Relaxed crystal structures

Hf2V2C3 (C2/m), relaxed in r2SCAN:
{"group": "C2/m", "cell": {"a": 10.707, "b": 3.151, "c": 5.257, "beta": 107.67}, "sites": [["Hf", "4i", 0.3868, 0, 0.1573], ["V", "4i", 0.1496, 0, 0.3433], ["C", "2a", 0, 0, 0], ["C", "4i", 0.2475, 0, 0.7393]]}

Hf2V2C3 (R-3m), relaxed in r2SCAN:
{"group": "R-3m", "cell": {"a": 3.131, "c": 29.471}, "sites": [["Hf", "6c", 0, 0, 0.2881], ["V", "6c", 0, 0, 0.1288], ["C", "3a", 0, 0, 0], ["C", "6c", 0, 0, 0.4285]]}

V3AlC2 (P63/mmc), relaxed in r2SCAN:
{"group": "P6_3/mmc", "cell": {"a": 2.905, "c": 17.859}, "sites": [["V", "2a", 0, 0, 0], ["V", "4f", "1/3", "2/3", 0.129], ["Al", "2b", 0, 0, 0.25], ["C", "4f", "1/3", "2/3", 0.5692]]}

V2SnC (P63/mmc), relaxed in r2SCAN:
{"group": "P6_3/mmc", "cell": {"a": 3.12, "c": 12.835}, "sites": [["V", "4f", "1/3", "2/3", 0.5755], ["Sn", "2c", "1/3", "2/3", 0.25], ["C", "2a", 0, 0, 0]]}

V2SnC (P63/mmc), no spin, relaxed in r2SCAN:
{"group": "P6_3/mmc", "cell": {"a": 3.119, "c": 12.819}, "sites": [["V", "4f", "1/3", "2/3", 0.5754], ["Sn", "2c", "1/3", "2/3", 0.25], ["C", "2a", 0, 0, 0]]}
